Relaxed structures from a DFT study of Ti(NMe2)4 adsorbed on β-Si3N4(0001) with 6.0 F and 6.0 NH per nm²

They can include metastable forms and reference structures, such as a clean host or a free molecule. Learned potentials proposed many of the starting structures, and made any amorphous part.

A slab (C8F9H51N64Si45Ti), relaxed in r2SCAN+rVV10 with the first 60 atoms held:
178
Lattice="13.1581 0 0 -6.5791 11.3953 0 0 0 32" pbc="T T F"
H 10.907 0.976 5
H 6.859 1.361 5
H 1.971 1.461 5
H 4.328 4.775 5
H 0.28 5.159 5
H 8.55 5.26 5
H -2.251 8.573 5
H 6.859 8.957 5
H 1.971 9.058 5
H 4.546 1.866 5.36
H -0.657 2.727 5.36
H 9.268 3.005 5.359
H -2.033 5.664 5.36
H 5.922 6.525 5.36
H 2.689 6.803 5.359
H 4.546 9.463 5.36
H -0.657 10.323 5.36
H -3.89 10.602 5.359
N 8.772 0 6.197
Si 10.487 0.212 6.197
Si 7.731 1.379 6.197
Si 1.52 2.207 6.197
N -0.203 2.392 6.197
N 4.609 2.426 6.197
N 8.752 2.779 6.197
N 2.193 3.798 6.197
Si 3.908 4.011 6.197
Si 1.152 5.177 6.197
Si 8.099 6.006 6.197
N -1.97 6.225 6.197
N 6.376 6.191 6.197
N 2.173 6.577 6.197
N -4.386 7.597 6.197
Si -2.672 7.809 6.197
Si 7.731 8.975 6.197
Si 1.52 9.804 6.197
N -0.203 9.989 6.197
N 4.609 10.023 6.197
N -4.406 10.375 6.197
N 4.386 0 7.649
N 10.985 1.02 7.649
N 1.97 1.372 7.649
N 6.782 1.406 7.649
Si 5.059 1.591 7.649
Si -1.152 2.42 7.649
Si 9.251 3.586 7.649
N -2.193 3.799 7.649
N 4.406 4.818 7.649
N 0.203 5.205 7.649
N 8.549 5.171 7.649
Si -1.52 5.389 7.649
Si 5.427 6.218 7.649
Si 2.672 7.384 7.649
N 4.386 7.597 7.649
N -2.173 8.617 7.649
N 1.97 8.969 7.649
N 6.782 9.003 7.649
Si 5.059 9.188 7.649
Si -1.152 10.017 7.649
Si -3.908 11.183 7.649
N 8.772 0 9.104
Si 10.489 0.203 9.092
Si 7.738 1.385 9.093
Si 1.509 2.211 9.092
N -0.219 2.388 9.105
N 4.621 2.416 9.105
N 8.755 2.794 9.105
N 2.192 3.799 9.103
Si 3.908 4 9.091
Si 1.158 5.184 9.093
Si 8.09 6.011 9.09
N -1.958 6.215 9.104
N 6.362 6.185 9.102
N 2.175 6.593 9.104
N -4.385 7.598 9.104
Si -2.669 7.799 9.092
Si 7.739 8.983 9.092
Si 1.51 9.808 9.092
N -0.218 9.985 9.104
N 4.621 10.013 9.104
N -4.403 10.392 9.105
N 10.95 1.028 10.536
N 1.994 1.4 10.537
N 6.793 1.371 10.538
N 4.368 4.827 10.532
N 0.212 5.173 10.537
N 8.577 5.199 10.532
N -2.207 8.626 10.536
N 1.996 8.996 10.536
N 6.793 8.968 10.536
Si 5.078 1.593 10.574
Si -1.163 2.408 10.572
Si 9.243 3.603 10.573
Si -1.505 5.389 10.572
Si 5.417 6.202 10.567
Si 2.665 7.4 10.569
Si 5.076 9.182 10.568
Si -1.161 10.006 10.571
Si -3.914 11.201 10.571
N 4.386 0.003 10.677
N -2.194 3.8 10.673
N 4.387 7.594 10.669
N -0.143 2.357 11.947
N 4.617 2.509 11.949
N 6.44 6.145 11.94
N -1.97 6.299 11.949
N 2.108 6.544 11.944
N -0.138 9.953 11.945
N 4.608 10.089 11.941
N -4.473 10.344 11.946
Si 10.47 0.225 11.979
Si 7.728 1.352 11.983
Si 1.542 2.22 11.982
N 8.681 2.75 11.95
Si 3.88 4.034 11.978
Si 1.146 5.152 11.981
Si 8.127 6.02 11.974
Si -2.694 7.829 11.98
Si 7.725 8.951 11.982
Si 1.55 9.817 11.981
N 8.777 0.003 12.136
N 2.19 3.8 12.131
N -4.387 7.6 12.135
H 4.636 1.985 12.815
H -0.61 2.608 12.812
H 9.098 3.052 12.824
H -1.981 5.758 12.807
H 5.971 6.373 12.809
H 2.554 6.824 12.809
H 4.643 9.57 12.809
H -0.602 10.197 12.81
H -4.033 10.628 12.812
F 4.323 4.897 13.244
F 8.642 5.2 13.24
F -2.237 8.684 13.247
F 10.955 1.048 13.252
F 6.767 1.32 13.257
F 2.046 1.402 13.255
F 0.194 5.134 13.258
F 6.768 8.93 13.257
F 2.047 8.997 13.256
H 10.861 3.67 13.961
H 6.568 4.08 14.289
H 6.517 6.596 14.804
H 9.296 1.778 15.022
C -2.065 3.9 15.019
H -3.653 6.677 15.014
H -1.812 4.961 15.077
H -1.153 3.334 15.268
C 6.572 3.935 15.379
H 7.098 3 15.583
H -2.147 7.394 15.621
H 5.525 3.807 15.694
N 10.006 3.583 15.905
C 6.506 6.288 15.864
C -3.21 7.229 15.852
H -3.696 8.217 15.877
C 9.719 2.166 15.962
N 7.196 5.04 16.073
H 10.628 1.579 16.165
H 5.45 6.22 16.165
H 6.974 7.09 16.438
H 9 1.956 16.758
Ti 8.906 4.823 16.901
N -3.392 6.508 17.093
H -1.778 7.386 18.13
C -2.858 7.205 18.235
H -3.338 8.186 18.368
N 8.581 4.059 18.617
H 6.497 4.117 18.702
H 10.659 3.814 18.796
H -3.021 6.624 19.143
C 9.74 3.596 19.349
C 7.341 3.765 19.295
H 9.706 2.509 19.522
H 7.221 2.683 19.464
H 9.818 4.081 20.333
H 7.297 4.25 20.281

A slab (C8F9H51N64Si45Ti), relaxed in r2SCAN+rVV10 with the first 60 atoms held:
178
Lattice="13.1581 0 0 -6.5791 11.3953 0 0 0 32" pbc="T T F"
H 10.907 0.976 5
H 6.859 1.361 5
H 1.971 1.461 5
H 4.328 4.775 5
H 0.28 5.159 5
H 8.55 5.26 5
H -2.251 8.573 5
H 6.859 8.957 5
H 1.971 9.058 5
H 4.546 1.866 5.36
H -0.657 2.727 5.36
H 9.268 3.005 5.359
H -2.033 5.664 5.36
H 5.922 6.525 5.36
H 2.689 6.803 5.359
H 4.546 9.463 5.36
H -0.657 10.323 5.36
H -3.89 10.602 5.359
N 8.772 0 6.197
Si 10.487 0.212 6.197
Si 7.731 1.379 6.197
Si 1.52 2.207 6.197
N -0.203 2.392 6.197
N 4.609 2.426 6.197
N 8.752 2.779 6.197
N 2.193 3.798 6.197
Si 3.908 4.011 6.197
Si 1.152 5.177 6.197
Si 8.099 6.006 6.197
N -1.97 6.225 6.197
N 6.376 6.191 6.197
N 2.173 6.577 6.197
N -4.386 7.597 6.197
Si -2.672 7.809 6.197
Si 7.731 8.975 6.197
Si 1.52 9.804 6.197
N -0.203 9.989 6.197
N 4.609 10.023 6.197
N -4.406 10.375 6.197
N 4.386 0 7.649
N 10.985 1.02 7.649
N 1.97 1.372 7.649
N 6.782 1.406 7.649
Si 5.059 1.591 7.649
Si -1.152 2.42 7.649
Si 9.251 3.586 7.649
N -2.193 3.799 7.649
N 4.406 4.818 7.649
N 0.203 5.205 7.649
N 8.549 5.171 7.649
Si -1.52 5.389 7.649
Si 5.427 6.218 7.649
Si 2.672 7.384 7.649
N 4.386 7.597 7.649
N -2.173 8.617 7.649
N 1.97 8.969 7.649
N 6.782 9.003 7.649
Si 5.059 9.188 7.649
Si -1.152 10.017 7.649
Si -3.908 11.183 7.649
N 8.771 0 9.104
Si 10.488 0.202 9.092
Si 7.738 1.385 9.092
Si 1.51 2.211 9.091
N -0.218 2.387 9.104
N 4.621 2.416 9.104
N 8.755 2.794 9.103
N 2.193 3.799 9.104
Si 3.91 4.001 9.093
Si 1.16 5.184 9.092
Si 8.089 6.01 9.092
N -1.957 6.215 9.104
N 6.36 6.185 9.104
N 2.177 6.593 9.105
N -4.386 7.597 9.104
Si -2.669 7.799 9.093
Si 7.739 8.982 9.091
Si 1.509 9.807 9.093
N -0.22 9.984 9.105
N 4.621 10.013 9.105
N -4.403 10.391 9.105
N 10.949 1.029 10.535
N 1.995 1.398 10.532
N 6.792 1.372 10.535
N 4.37 4.828 10.537
N 0.214 5.169 10.536
N 8.575 5.197 10.535
N -2.208 8.625 10.538
N 1.992 8.995 10.538
N 6.793 8.967 10.533
Si 5.075 1.589 10.57
Si -1.162 2.405 10.571
Si 9.245 3.602 10.569
Si -1.502 5.386 10.57
Si 5.417 6.205 10.571
Si 2.664 7.401 10.572
Si 5.077 9.188 10.572
Si -1.163 10.004 10.573
Si -3.917 11.197 10.574
N 4.384 0 10.675
N -2.192 3.798 10.672
N 4.386 7.599 10.676
N -0.14 2.348 11.946
N 4.611 2.502 11.943
N 8.688 2.744 11.943
N 6.439 6.148 11.945
N -1.967 6.296 11.945
N 2.107 6.543 11.947
N -0.144 9.953 11.949
N 4.616 10.103 11.947
Si 10.462 0.233 11.979
Si 7.727 1.351 11.979
Si 1.547 2.217 11.975
Si 3.885 4.029 11.982
Si 1.147 5.149 11.981
Si 8.126 6.014 11.981
Si -2.692 7.825 11.982
Si 7.726 8.943 11.977
Si 1.543 9.815 11.983
N -4.478 10.341 11.951
N 8.771 -0.001 12.131
N 2.192 3.799 12.133
N -4.385 7.595 12.134
H 4.618 1.97 12.806
H -0.605 2.58 12.815
H 9.128 3.027 12.81
H -1.939 5.773 12.812
H 5.975 6.394 12.811
H 2.546 6.828 12.814
H 4.636 9.578 12.813
H -0.607 10.221 12.81
H -4.033 10.623 12.818
F 10.911 1.087 13.25
F 2.059 1.394 13.239
F 6.75 8.897 13.238
F 6.776 1.332 13.256
F 4.341 4.872 13.257
F 0.188 5.128 13.255
F 8.626 5.196 13.255
F -2.231 8.659 13.259
F 2.047 8.997 13.256
H 4.346 0.221 13.947
H 6.581 11.295 14.327
H 5.018 2.539 14.865
H 1.949 3.014 15.005
C -2.245 11.301 15.009
H -2.963 10.483 15.097
H -0.091 1.428 15.216
H -1.244 10.896 15.225
C -0.059 0.342 15.331
H -5.331 9.357 15.457
H 0.623 3.972 15.688
H 12.139 0.027 15.769
H 2.3 4.528 15.845
N 3.991 0.987 15.893
C 4.946 2.072 15.86
C 1.657 3.634 15.858
H 5.959 1.728 16.117
N -5.522 11.348 16.16
C -5.478 9.92 16.391
H 4.662 2.853 16.569
H 6.744 9.554 16.84
Ti 2.388 1.087 16.946
N 1.787 2.895 17.095
H -4.659 9.666 17.069
H 0.421 4.063 18.2
C 1.455 3.689 18.252
H 2.111 4.567 18.341
H 4.893 0.224 18.548
N 2.82 0.416 18.678
H 0.76 0.452 19.083
C 4.083 0.02 19.249
H 1.557 3.098 19.163
H -2.48 10.34 19.489
C 1.701 0.158 19.559
H -4.955 10.487 19.819
H 4.291 0.561 20.184
H 1.788 0.72 20.501

A slab (C8F9H51N64Si45Ti), relaxed in r2SCAN+rVV10 with the first 60 atoms held:
178
Lattice="13.1581 0 0 -6.5791 11.3953 0 0 0 32" pbc="T T F"
H 10.907 0.976 5
H 6.859 1.361 5
H 1.971 1.461 5
H 4.328 4.775 5
H 0.28 5.159 5
H 8.55 5.26 5
H -2.251 8.573 5
H 6.859 8.957 5
H 1.971 9.058 5
H 4.546 1.866 5.36
H -0.657 2.727 5.36
H 9.268 3.005 5.359
H -2.033 5.664 5.36
H 5.922 6.525 5.36
H 2.689 6.803 5.359
H 4.546 9.463 5.36
H -0.657 10.323 5.36
H -3.89 10.602 5.359
N 8.772 0 6.197
Si 10.487 0.212 6.197
Si 7.731 1.379 6.197
Si 1.52 2.207 6.197
N -0.203 2.392 6.197
N 4.609 2.426 6.197
N 8.752 2.779 6.197
N 2.193 3.798 6.197
Si 3.908 4.011 6.197
Si 1.152 5.177 6.197
Si 8.099 6.006 6.197
N -1.97 6.225 6.197
N 6.376 6.191 6.197
N 2.173 6.577 6.197
N -4.386 7.597 6.197
Si -2.672 7.809 6.197
Si 7.731 8.975 6.197
Si 1.52 9.804 6.197
N -0.203 9.989 6.197
N 4.609 10.023 6.197
N -4.406 10.375 6.197
N 4.386 0 7.649
N 10.985 1.02 7.649
N 1.97 1.372 7.649
N 6.782 1.406 7.649
Si 5.059 1.591 7.649
Si -1.152 2.42 7.649
Si 9.251 3.586 7.649
N -2.193 3.799 7.649
N 4.406 4.818 7.649
N 0.203 5.205 7.649
N 8.549 5.171 7.649
Si -1.52 5.389 7.649
Si 5.427 6.218 7.649
Si 2.672 7.384 7.649
N 4.386 7.597 7.649
N -2.173 8.617 7.649
N 1.97 8.969 7.649
N 6.782 9.003 7.649
Si 5.059 9.188 7.649
Si -1.152 10.017 7.649
Si -3.908 11.183 7.649
N 8.772 0 9.104
Si 10.488 0.202 9.092
Si 7.738 1.385 9.092
Si 1.51 2.211 9.091
N -0.218 2.387 9.104
N 4.622 2.417 9.104
N 8.755 2.794 9.104
N 2.193 3.799 9.104
Si 3.91 4.001 9.093
Si 1.16 5.184 9.092
Si 8.089 6.01 9.092
N -1.958 6.215 9.104
N 6.361 6.186 9.104
N 2.177 6.593 9.105
N -4.386 7.597 9.104
Si -2.669 7.8 9.093
Si 7.739 8.982 9.092
Si 1.509 9.808 9.093
N -0.219 9.984 9.105
N 4.621 10.013 9.105
N -4.403 10.391 9.105
N 10.949 1.029 10.535
N 1.996 1.398 10.532
N 6.792 1.372 10.535
N 4.37 4.829 10.537
N 0.214 5.17 10.536
N 8.575 5.197 10.536
N -2.208 8.625 10.537
N 1.992 8.995 10.538
N 6.793 8.968 10.535
Si 5.076 1.589 10.57
Si -1.162 2.405 10.57
Si 9.245 3.602 10.569
Si -1.503 5.387 10.57
Si 5.417 6.206 10.571
Si 2.665 7.401 10.572
Si 5.077 9.188 10.572
Si -1.163 10.004 10.573
Si -3.916 11.198 10.573
N 4.385 0.001 10.674
N -2.192 3.798 10.672
N 4.386 7.599 10.676
N -0.14 2.348 11.945
N 4.611 2.502 11.943
N 8.688 2.744 11.943
N 6.439 6.15 11.946
N -1.968 6.296 11.944
N 2.107 6.543 11.947
N -0.143 9.953 11.949
N 4.617 10.103 11.948
Si 10.463 0.233 11.98
Si 7.728 1.351 11.978
Si 1.547 2.218 11.975
Si 3.885 4.03 11.981
Si 1.147 5.15 11.981
Si 8.126 6.016 11.981
Si -2.692 7.825 11.982
Si 7.728 8.946 11.979
Si 1.543 9.815 11.983
N -4.474 10.342 11.951
N 8.772 -0.001 12.13
N 2.192 3.799 12.132
N -4.385 7.596 12.134
H 4.615 1.969 12.806
H -0.606 2.578 12.815
H 9.129 3.027 12.81
H -1.94 5.773 12.811
H 5.974 6.394 12.811
H 2.546 6.828 12.814
H 4.638 9.578 12.814
H -0.607 10.222 12.81
H -4.027 10.624 12.817
F 2.061 1.396 13.239
F 6.758 8.908 13.246
F 10.912 1.086 13.25
F 6.777 1.329 13.255
F 4.341 4.872 13.257
F 0.186 5.129 13.253
F 8.626 5.197 13.255
F -2.23 8.659 13.259
F 2.047 8.997 13.256
H 4.344 0.205 13.946
H 6.57 11.37 14.41
H 5.08 2.516 14.871
H 2.079 3.038 14.993
C -2.248 11.284 15.007
H -2.989 10.488 15.102
H -0.025 1.538 15.243
H -1.257 10.847 15.215
C -0.038 0.456 15.398
H -5.418 9.432 15.565
H 0.81 4.084 15.654
C 1.825 3.696 15.829
H 2.515 4.554 15.788
H 12.153 0.198 15.858
N 4.03 0.976 15.898
C 5.017 2.034 15.859
H 6.024 1.656 16.089
N 1.071 0.047 16.226
C -5.521 10.019 16.49
H 4.77 2.81 16.587
Ti 2.448 1.152 16.972
H 6.695 9.705 16.966
N 1.925 2.986 17.084
H -4.701 9.743 17.157
C 1.66 3.827 18.225
H 0.649 4.258 18.183
H 2.368 4.668 18.278
H 4.944 0.226 18.57
N 2.883 0.512 18.713
H 0.831 0.654 19.137
H 1.749 3.255 19.149
C 4.135 0.085 19.287
C 1.765 0.341 19.615
H -2.471 10.416 19.57
H -4.935 10.685 19.92
H 4.376 0.653 20.198
H 1.886 0.937 20.532

A slab (C8F9H51N64Si45Ti), relaxed in r2SCAN+rVV10 with the first 60 atoms held:
178
Lattice="13.1581 0 0 -6.5791 11.3953 0 0 0 32" pbc="T T F"
H 10.907 0.976 5
H 6.859 1.361 5
H 1.971 1.461 5
H 4.328 4.775 5
H 0.28 5.159 5
H 8.55 5.26 5
H -2.251 8.573 5
H 6.859 8.957 5
H 1.971 9.058 5
H 4.546 1.866 5.36
H -0.657 2.727 5.36
H 9.268 3.005 5.359
H -2.033 5.664 5.36
H 5.922 6.525 5.36
H 2.689 6.803 5.359
H 4.546 9.463 5.36
H -0.657 10.323 5.36
H -3.89 10.602 5.359
N 8.772 0 6.197
Si 10.487 0.212 6.197
Si 7.731 1.379 6.197
Si 1.52 2.207 6.197
N -0.203 2.392 6.197
N 4.609 2.426 6.197
N 8.752 2.779 6.197
N 2.193 3.798 6.197
Si 3.908 4.011 6.197
Si 1.152 5.177 6.197
Si 8.099 6.006 6.197
N -1.97 6.225 6.197
N 6.376 6.191 6.197
N 2.173 6.577 6.197
N -4.386 7.597 6.197
Si -2.672 7.809 6.197
Si 7.731 8.975 6.197
Si 1.52 9.804 6.197
N -0.203 9.989 6.197
N 4.609 10.023 6.197
N -4.406 10.375 6.197
N 4.386 0 7.649
N 10.985 1.02 7.649
N 1.97 1.372 7.649
N 6.782 1.406 7.649
Si 5.059 1.591 7.649
Si -1.152 2.42 7.649
Si 9.251 3.586 7.649
N -2.193 3.799 7.649
N 4.406 4.818 7.649
N 0.203 5.205 7.649
N 8.549 5.171 7.649
Si -1.52 5.389 7.649
Si 5.427 6.218 7.649
Si 2.672 7.384 7.649
N 4.386 7.597 7.649
N -2.173 8.617 7.649
N 1.97 8.969 7.649
N 6.782 9.003 7.649
Si 5.059 9.188 7.649
Si -1.152 10.017 7.649
Si -3.908 11.183 7.649
N 8.772 -0.001 9.103
Si 10.488 0.202 9.091
Si 7.738 1.385 9.092
Si 1.51 2.211 9.093
N -0.218 2.387 9.104
N 4.621 2.416 9.105
N 8.755 2.794 9.103
N 2.193 3.798 9.104
Si 3.909 4 9.092
Si 1.16 5.184 9.092
Si 8.089 6.01 9.092
N -1.958 6.215 9.104
N 6.36 6.185 9.105
N 2.177 6.592 9.104
N -4.386 7.598 9.104
Si -2.669 7.8 9.092
Si 7.739 8.983 9.093
Si 1.509 9.807 9.092
N -0.219 9.983 9.105
N 4.621 10.012 9.105
N -4.403 10.392 9.105
N 10.949 1.029 10.534
N 1.994 1.398 10.537
N 6.793 1.371 10.534
N 4.369 4.827 10.536
N 0.212 5.169 10.535
N 8.573 5.197 10.534
N -2.207 8.626 10.536
N 1.994 8.994 10.536
N 6.793 8.97 10.537
Si 5.078 1.591 10.573
Si -1.164 2.407 10.568
Si 9.242 3.601 10.57
Si -1.504 5.386 10.569
Si 5.418 6.203 10.573
Si 2.665 7.399 10.571
Si 5.077 9.186 10.572
Si -1.161 10.004 10.574
Si -3.913 11.199 10.573
N 4.387 0.001 10.675
N 10.963 3.798 10.671
N 4.387 7.597 10.677
N -0.145 2.356 11.943
N 4.615 2.503 11.948
N 8.684 2.744 11.945
N 6.44 6.144 11.949
N -1.968 6.297 11.943
N 2.106 6.54 11.944
N -0.14 9.952 11.949
N 4.615 10.1 11.947
N -4.469 10.342 11.948
Si 10.464 0.232 11.979
Si 7.726 1.348 11.98
Si 1.541 2.217 11.981
Si 3.882 4.028 11.979
Si 1.145 5.147 11.98
Si 8.129 6.017 11.979
Si -2.694 7.825 11.979
Si 7.728 8.95 11.982
Si 1.547 9.814 11.981
N 8.774 -0.001 12.132
N 2.19 3.796 12.133
N -4.387 7.598 12.13
H 4.648 1.977 12.814
H -0.611 2.594 12.809
H 9.124 3.029 12.812
H -1.947 5.773 12.809
H 5.977 6.398 12.813
H 2.549 6.822 12.81
H 4.638 9.576 12.814
H -0.592 10.242 12.81
H -4.012 10.615 12.811
F 10.924 1.083 13.249
F 6.757 1.315 13.242
F 8.648 5.202 13.248
F 2.051 8.986 13.247
F 2.026 1.399 13.259
F 4.33 4.882 13.251
F 0.187 5.125 13.255
F -2.236 8.658 13.257
F 6.768 8.923 13.255
H -2.119 11.235 13.901
H 6.436 3.95 14.357
H 4.207 1.326 14.84
C 4.315 0.243 14.921
H 7.873 3.125 14.969
H 3.121 11.106 15.037
C 6.979 3.672 15.272
H -0.821 9.286 15.282
H -3.223 11.234 15.284
H 1.7 10.183 15.54
H 4.367 3.926 15.836
H 7.301 4.607 15.758
N -1.178 11.317 15.803
C 2.464 10.879 15.888
H 10.059 1.983 16.038
C -1.097 9.912 16.143
N 6.166 2.866 16.153
N 8.438 0.68 16.418
H -2.056 9.532 16.529
H 3.076 10.365 16.645
Ti 6.6 1.093 16.725
C 5.02 3.59 16.656
C 9.412 1.651 16.865
H -0.345 9.752 16.922
H 5.318 4.485 17.222
H 8.918 2.54 17.273
H 4.425 2.959 17.32
H 10.067 1.244 17.65
H 4.139 0.571 18.232
N 6.183 0.88 18.593
C 4.834 0.669 19.069
H 8.144 1.089 19.306
C 7.13 0.942 19.681
H 4.489 1.502 19.701
H -1.819 11.149 19.676
H 7.125 0.015 20.274
H 6.902 1.767 20.373
